Relaxed structures: P4/nmm LaOF(101) on F-43m BeS(111)B

3 cells of LaOF(101) on 8 of BeS(111)B, with [10-1] along [10-1]; the film is strained by −2.1% and −2.8% in the plane and +2.8% along its normal. The learned potential PET-MAD placed the film on the substrate, for up to three pairs of terminations. DFT then relaxed up to 6 Å on each side of the interface, with the rest of the substrate held and the rest of the film rigid, and the same atoms of each slab alone.

The interface (64 Be, 36 F, 36 La, 36 O and 64 S atoms), relaxed in r2SCAN+rVV10:
236
Lattice="6.8798 0 0 0 11.9161 0 0 0 56" pbc="T T F"
Be 1.72 1.104 7.436
Be 0.097 3.919 7.434
Be 3.347 3.92 7.436
Be 5.16 7.062 7.436
Be 3.537 9.877 7.434
Be 6.787 9.878 7.436
S 3.503 1.951 7.52
S 6.819 1.952 7.521
S 1.722 5.04 7.52
S 5.163 4.966 7.541
S 0.063 7.909 7.52
S 3.379 7.91 7.521
S 1.723 10.924 7.541
S 5.162 10.998 7.52
Be 3.446 1.982 9.622
Be 6.879 1.982 9.623
Be 1.723 4.965 9.622
Be 0.006 7.94 9.622
Be 3.439 7.94 9.623
Be 5.163 10.923 9.622
Be 5.162 4.963 9.711
Be 1.722 10.921 9.711
S 3.446 0 10.356
S 6.879 0.001 10.356
S 1.723 2.977 10.362
S 5.162 2.973 10.356
S 0.006 5.958 10.356
S 3.439 5.959 10.356
S 1.722 8.931 10.356
S 5.163 8.935 10.362
Be 0 0 12.455
Be 3.44 0 12.455
Be 1.72 2.979 12.455
Be 5.16 2.979 12.455
Be 0 5.958 12.455
Be 3.44 5.958 12.455
Be 1.72 8.937 12.455
Be 5.16 8.937 12.455
S 1.72 0.993 13.157
S 5.16 0.993 13.157
S 0 3.972 13.157
S 3.44 3.972 13.157
S 1.72 6.951 13.157
S 5.16 6.951 13.157
S 0 9.93 13.157
S 3.44 9.93 13.157
Be 1.72 0.993 15.264
Be 5.16 0.993 15.264
Be 0 3.972 15.264
Be 3.44 3.972 15.264
Be 1.72 6.951 15.264
Be 5.16 6.951 15.264
Be 0 9.93 15.264
Be 3.44 9.93 15.264
S 0 1.986 15.966
S 3.44 1.986 15.966
S 1.72 4.965 15.966
S 5.16 4.965 15.966
S 0 7.944 15.966
S 3.44 7.944 15.966
S 1.72 10.923 15.966
S 5.16 10.923 15.966
Be 0 1.986 18.072
Be 3.44 1.986 18.072
Be 1.72 4.965 18.072
Be 5.16 4.965 18.072
Be 0 7.944 18.072
Be 3.44 7.944 18.072
Be 1.72 10.923 18.072
Be 5.16 10.923 18.072
S 0 0 18.774
S 3.44 0 18.774
S 1.72 2.979 18.774
S 5.16 2.979 18.774
S 0 5.958 18.774
S 3.44 5.958 18.774
S 1.72 8.937 18.774
S 5.16 8.937 18.774
Be 0 0 20.881
Be 3.44 0 20.881
Be 1.72 2.979 20.881
Be 5.16 2.979 20.881
Be 0 5.958 20.881
Be 3.44 5.958 20.881
Be 1.72 8.937 20.881
Be 5.16 8.937 20.881
S 1.72 0.993 21.583
S 5.16 0.993 21.583
S 0 3.972 21.583
S 3.44 3.972 21.583
S 1.72 6.951 21.583
S 5.16 6.951 21.583
S 0 9.93 21.583
S 3.44 9.93 21.583
Be 1.733 0.956 23.661
Be 5.12 0.957 23.689
Be 3.432 3.945 23.676
Be 0.015 3.999 23.666
Be 1.73 6.961 23.696
Be 5.141 6.981 23.677
Be 3.43 9.942 23.725
Be 0.004 9.952 23.701
S -0.001 1.98 24.24
S 5.148 4.977 24.311
S 6.875 7.96 24.348
S 3.405 1.96 24.401
S 1.75 4.958 24.417
S 3.43 7.958 24.422
S 1.708 10.937 24.449
S 5.165 10.913 24.469
Be 0.026 1.972 26.224
Be 5.165 4.981 26.364
Be 0.046 8.011 26.421
Be 3.356 1.855 26.533
Be 1.788 4.879 26.536
Be 3.38 7.986 26.551
Be 1.754 10.942 26.615
Be 5.15 10.995 26.626
S 5.102 2.989 26.979
S 0.042 5.934 27.039
S 6.844 0.17 27.331
S 1.604 2.941 27.297
S 3.527 5.987 27.311
S 5.173 8.823 27.343
S 1.656 8.961 27.288
S 3.455 11.881 27.364
Be 5.448 6.778 28.202
Be 6.418 2.202 28.291
O 6.145 2.458 29.735
O 5.769 6.56 29.662
O 5.991 10.513 30.027
F 2.467 4.524 30.089
F 2.465 0.578 30.203
F 2.491 8.481 30.192
La 0.064 8.566 30.443
La 0.091 4.562 30.499
La 0.137 0.457 30.711
La 3.783 2.527 30.795
La 3.704 6.517 30.847
La 3.825 10.486 30.759
O 4.928 4.5 31.496
F 1.199 6.499 31.543
O 4.862 0.623 31.578
F 1.307 2.615 31.621
O 4.888 8.45 31.559
F 1.356 10.424 31.644
F 0.271 0.543 33.23
O 3.667 2.567 33.161
F 0.26 4.544 33.186
O 3.652 6.484 33.185
F 0.275 8.492 33.202
O 3.702 10.486 33.174
La 4.698 0.554 33.949
La 4.715 4.521 33.941
La 4.727 8.503 33.92
La 1.535 2.553 34.208
La 1.521 6.518 34.216
La 1.549 10.465 34.208
O 2.572 0.553 34.951
F 5.986 2.541 34.956
O 2.572 4.525 34.951
F 5.986 6.513 34.956
O 2.572 8.497 34.951
F 5.986 10.485 34.956
F 4.885 0.552 36.612
O 1.419 2.54 36.616
F 4.885 4.524 36.612
O 1.419 6.512 36.616
F 4.885 8.496 36.612
O 1.419 10.484 36.616
La 2.445 0.561 37.363
La 2.445 4.533 37.363
La 2.445 8.505 37.363
La 6.166 2.531 37.622
La 6.166 6.503 37.622
La 6.166 10.475 37.622
O 0.309 0.553 38.367
F 3.723 2.541 38.372
O 0.309 4.525 38.367
F 3.723 6.513 38.372
O 0.309 8.497 38.367
F 3.723 10.485 38.372
F 2.622 0.552 40.029
O 6.036 2.54 40.032
F 2.622 4.524 40.029
O 6.036 6.512 40.032
F 2.622 8.496 40.029
O 6.036 10.484 40.032
La 0.182 0.561 40.779
La 0.182 4.533 40.779
La 0.182 8.505 40.779
La 3.903 2.531 41.038
La 3.903 6.503 41.038
La 3.903 10.475 41.038
O 4.926 0.553 41.784
F 1.46 2.541 41.789
O 4.926 4.525 41.784
F 1.46 6.513 41.789
O 4.926 8.497 41.784
F 1.46 10.485 41.789
F 0.359 0.552 43.445
O 3.773 2.54 43.449
F 0.359 4.524 43.445
O 3.773 6.512 43.449
F 0.359 8.496 43.445
O 3.773 10.484 43.449
La 4.798 0.552 44.198
La 4.798 4.524 44.198
La 4.798 8.496 44.198
La 1.638 2.536 44.456
La 1.638 6.508 44.456
La 1.638 10.48 44.456
O 2.658 0.554 45.209
F 6.082 2.539 45.229
O 2.658 4.527 45.209
F 6.082 6.511 45.229
O 2.658 8.499 45.209
F 6.082 10.483 45.229
F 4.986 0.553 46.819
O 1.503 2.54 46.84
F 4.986 4.525 46.819
O 1.503 6.512 46.84
F 4.986 8.497 46.819
O 1.503 10.484 46.84
La 2.527 0.554 47.609
La 2.527 4.526 47.609
La 2.527 8.498 47.609
La 6.288 2.542 47.861
La 6.288 6.514 47.861
La 6.288 10.486 47.861
O 0.384 0.554 48.586
F 3.853 2.541 48.576
O 0.384 4.526 48.586
F 3.853 6.513 48.576
O 0.384 8.498 48.586
F 3.853 10.485 48.576

The strained slab of P4/nmm LaOF(101) alone (36 F, 36 La and 36 O atoms), relaxed in r2SCAN+rVV10:
108
Lattice="6.8798 0 0 0 11.9161 0 0 0 32" pbc="T T F"
F 2.478 0.552 6.637
O 5.965 2.538 6.639
F 2.478 4.524 6.637
O 5.965 6.51 6.639
F 2.479 8.497 6.637
O 5.965 10.482 6.639
La 0.055 0.553 7.355
La 0.055 4.525 7.355
La 0.055 8.497 7.354
La 3.806 2.538 7.596
La 3.806 6.51 7.597
La 3.806 10.482 7.597
O 4.832 0.552 8.359
F 1.353 2.538 8.386
O 4.832 4.524 8.359
F 1.354 6.511 8.385
O 4.833 8.496 8.359
F 1.353 10.483 8.386
F 0.259 0.553 9.97
O 3.677 2.538 9.991
F 0.259 4.525 9.97
O 3.677 6.51 9.991
F 0.259 8.497 9.97
O 3.676 10.482 9.991
La 4.704 0.552 10.749
La 4.704 4.524 10.748
La 4.704 8.496 10.749
La 1.534 2.539 11.001
La 1.534 6.511 11.001
La 1.534 10.483 11.001
O 2.564 0.552 11.751
F 5.978 2.54 11.756
O 2.564 4.524 11.751
F 5.978 6.512 11.756
O 2.564 8.496 11.751
F 5.978 10.484 11.756
F 4.877 0.551 13.412
O 1.411 2.539 13.415
F 4.877 4.523 13.412
O 1.411 6.511 13.415
F 4.877 8.495 13.412
O 1.411 10.483 13.415
La 2.437 0.56 14.163
La 2.437 4.532 14.163
La 2.437 8.504 14.163
La 6.158 2.53 14.421
La 6.158 6.502 14.421
La 6.158 10.474 14.421
O 0.301 0.552 15.167
F 3.715 2.54 15.172
O 0.301 4.524 15.167
F 3.715 6.512 15.172
O 0.301 8.496 15.167
F 3.715 10.484 15.172
F 2.614 0.551 16.828
O 6.028 2.539 16.832
F 2.614 4.523 16.828
O 6.028 6.511 16.832
F 2.614 8.495 16.828
O 6.028 10.483 16.832
La 0.174 0.56 17.579
La 0.174 4.532 17.579
La 0.174 8.504 17.579
La 3.895 2.53 17.838
La 3.895 6.502 17.838
La 3.895 10.474 17.838
O 4.918 0.552 18.584
F 1.452 2.54 18.589
O 4.918 4.524 18.584
F 1.452 6.512 18.589
O 4.918 8.496 18.584
F 1.452 10.484 18.589
F 0.351 0.551 20.245
O 3.765 2.539 20.248
F 0.351 4.523 20.245
O 3.765 6.511 20.248
F 0.351 8.495 20.245
O 3.765 10.483 20.248
La 4.79 0.552 20.997
La 4.79 4.524 20.997
La 4.79 8.495 20.997
La 1.63 2.535 21.256
La 1.63 6.507 21.256
La 1.63 10.479 21.256
O 2.65 0.554 22.009
F 6.074 2.538 22.029
O 2.65 4.526 22.009
F 6.074 6.51 22.029
O 2.65 8.498 22.009
F 6.074 10.482 22.029
F 4.977 0.552 23.619
O 1.495 2.539 23.64
F 4.977 4.524 23.619
O 1.495 6.511 23.64
F 4.977 8.496 23.619
O 1.495 10.483 23.64
La 2.519 0.553 24.409
La 2.519 4.525 24.409
La 2.519 8.497 24.409
La 6.28 2.541 24.661
La 6.28 6.513 24.661
La 6.28 10.485 24.661
O 0.376 0.553 25.386
F 3.845 2.54 25.375
O 0.376 4.525 25.386
F 3.845 6.512 25.375
O 0.376 8.497 25.386
F 3.845 10.484 25.375

The interface (64 Be, 36 F, 36 La, 36 O and 64 S atoms), relaxed in r2SCAN+rVV10:
236
Lattice="6.8798 0 0 0 11.9161 0 0 0 57.6" pbc="T T F"
S 3.459 2.033 6.906
S 0.019 7.991 6.906
Be 3.447 1.997 8.78
Be 0.007 7.955 8.78
Be 0.004 2.036 9.507
Be 1.678 4.935 9.506
Be 5.21 4.938 9.508
Be 3.444 7.994 9.507
Be 1.77 10.896 9.508
Be 5.118 10.893 9.506
S 3.444 5.955 9.72
S 0.004 11.913 9.72
S 3.445 0.038 9.777
S 1.755 2.959 9.791
S 5.135 2.96 9.789
S 0.005 5.996 9.777
S 1.695 8.918 9.789
S 5.195 8.917 9.791
Be 1.723 2.978 11.94
Be 5.165 2.978 11.94
Be 0.004 5.957 11.934
Be 1.726 8.936 11.94
Be 5.163 8.935 11.94
Be 3.444 11.915 11.934
Be 3.443 5.956 11.958
Be 0.003 11.914 11.958
S 1.722 0.99 12.597
S 5.165 0.99 12.597
S 0.005 3.972 12.609
S 3.444 3.972 12.599
S 1.725 6.949 12.597
S 5.162 6.948 12.597
S 0.005 9.93 12.599
S 3.445 9.93 12.609
Be 1.72 0.993 14.724
Be 5.16 0.993 14.724
Be 0 3.972 14.724
Be 3.44 3.972 14.724
Be 1.72 6.951 14.724
Be 5.16 6.951 14.724
Be 0 9.93 14.724
Be 3.44 9.93 14.724
S 0 1.986 15.426
S 3.44 1.986 15.426
S 1.72 4.965 15.426
S 5.16 4.965 15.426
S 0 7.944 15.426
S 3.44 7.944 15.426
S 1.72 10.923 15.426
S 5.16 10.923 15.426
Be 0 1.986 17.532
Be 3.44 1.986 17.532
Be 1.72 4.965 17.532
Be 5.16 4.965 17.532
Be 0 7.944 17.532
Be 3.44 7.944 17.532
Be 1.72 10.923 17.532
Be 5.16 10.923 17.532
S 0 0 18.234
S 3.44 0 18.234
S 1.72 2.979 18.234
S 5.16 2.979 18.234
S 0 5.958 18.234
S 3.44 5.958 18.234
S 1.72 8.937 18.234
S 5.16 8.937 18.234
Be 0 0 20.341
Be 3.44 0 20.341
Be 1.72 2.979 20.341
Be 5.16 2.979 20.341
Be 0 5.958 20.341
Be 3.44 5.958 20.341
Be 1.72 8.937 20.341
Be 5.16 8.937 20.341
S 1.72 0.993 21.043
S 5.16 0.993 21.043
S 0 3.972 21.043
S 3.44 3.972 21.043
S 1.72 6.951 21.043
S 5.16 6.951 21.043
S 0 9.93 21.043
S 3.44 9.93 21.043
Be 1.72 0.993 23.149
Be 5.16 0.993 23.149
Be 0 3.972 23.149
Be 3.44 3.972 23.149
Be 1.72 6.951 23.149
Be 5.16 6.951 23.149
Be 0 9.93 23.149
Be 3.44 9.93 23.149
S 0 1.986 23.852
S 3.44 1.986 23.852
S 1.72 4.965 23.852
S 5.16 4.965 23.852
S 0 7.944 23.852
S 3.44 7.944 23.852
S 1.72 10.923 23.852
S 5.16 10.923 23.852
Be 0.001 1.97 25.966
Be 3.441 1.99 25.953
Be 1.733 4.98 25.961
Be 5.142 4.971 25.962
Be 3.443 7.926 25.961
Be 6.878 7.944 25.951
Be 1.697 10.936 25.963
Be 5.178 10.937 25.963
S 6.877 0.007 26.642
S 3.44 5.959 26.627
S 1.706 2.999 26.667
S 5.177 2.988 26.677
S 6.872 5.942 26.672
S 1.738 8.946 26.661
S 5.145 8.952 26.669
S 3.435 11.901 26.662
Be 3.433 0.449 28.683
Be 2.084 2.798 28.703
Be 4.806 2.775 28.722
Be 3.443 5.956 28.735
Be 6.861 6.364 28.713
Be 1.347 8.717 28.684
Be 5.535 8.728 28.698
Be 6.871 0.015 28.764
S 1.696 1.008 29.508
S 5.161 0.979 29.531
S 3.45 4.008 29.529
S 1.739 6.929 29.498
S 5.12 6.953 29.52
S 0.014 9.962 29.502
O 0.002 3.995 31.783
F 3.412 9.953 31.794
O 0.014 0.024 31.985
F 3.402 5.987 32.03
F 3.398 2.008 32.066
O 0.021 7.968 32.05
La 0.985 2.017 32.638
La 0.984 5.981 32.649
La 0.984 9.952 32.687
La 4.729 0.033 32.898
La 4.721 3.995 32.877
La 4.736 7.963 32.905
O 5.775 2.035 33.647
F 2.286 0.001 33.687
F 2.242 4 33.678
O 5.766 5.949 33.652
F 2.3 7.991 33.692
O 5.734 9.964 33.659
O 4.604 0.037 35.29
F 1.187 2.008 35.267
O 4.587 3.995 35.281
F 1.185 5.99 35.269
O 4.61 7.962 35.294
F 1.175 9.956 35.279
La 5.628 2.017 36.042
La 5.628 5.977 36.043
La 5.626 9.958 36.05
La 2.459 0.03 36.298
La 2.457 3.998 36.295
La 2.46 7.968 36.299
O 3.487 2.011 37.047
O 3.487 5.984 37.047
O 3.487 9.956 37.047
F 0.022 0.028 37.052
F 0.022 4 37.052
F 0.022 7.972 37.052
O 2.335 0.027 38.712
F 5.801 2.011 38.708
O 2.335 3.999 38.712
F 5.801 5.983 38.708
O 2.335 7.971 38.712
F 5.801 9.955 38.708
La 3.36 2.02 39.459
La 3.36 5.992 39.459
La 3.36 9.964 39.459
La 0.201 0.017 39.718
La 0.201 3.989 39.718
La 0.201 7.961 39.718
F 4.639 0.028 40.469
O 1.224 2.011 40.463
F 4.639 4 40.469
O 1.224 5.984 40.463
F 4.639 7.972 40.469
O 1.224 9.956 40.463
O 0.072 0.027 42.128
F 3.538 2.011 42.125
O 0.072 3.999 42.128
F 3.538 5.983 42.125
O 0.072 7.971 42.128
F 3.538 9.955 42.125
La 1.097 2.02 42.875
La 1.097 5.992 42.875
La 1.097 9.964 42.875
La 4.818 0.017 43.134
La 4.818 3.989 43.134
La 4.818 7.961 43.134
F 2.376 0.028 43.885
O 5.841 2.011 43.88
F 2.376 4 43.885
O 5.841 5.984 43.88
F 2.376 7.972 43.885
O 5.841 9.956 43.88
O 4.689 0.027 45.545
F 1.275 2.011 45.541
O 4.689 3.999 45.545
F 1.275 5.983 45.541
O 4.689 7.971 45.545
F 1.275 9.955 45.541
La 5.713 2.011 46.294
La 5.713 5.983 46.294
La 5.713 9.955 46.294
La 2.553 0.023 46.552
La 2.553 3.995 46.552
La 2.553 7.967 46.552
F 0.118 0.026 47.325
O 3.574 2.013 47.305
F 0.118 3.998 47.325
O 3.574 5.986 47.305
F 0.118 7.97 47.325
O 3.574 9.957 47.305
O 2.418 0.027 48.936
F 5.901 2.012 48.915
O 2.418 3.999 48.936
F 5.901 5.984 48.915
O 2.418 7.971 48.936
F 5.901 9.956 48.915
La 3.442 2.012 49.705
La 3.442 5.984 49.705
La 3.442 9.957 49.705
La 0.323 0.029 49.958
La 0.323 4.001 49.958
La 0.323 7.973 49.958
F 4.768 0.028 50.672
O 1.299 2.013 50.682
F 4.768 4 50.672
O 1.299 5.985 50.682
F 4.768 7.972 50.672
O 1.299 9.957 50.682
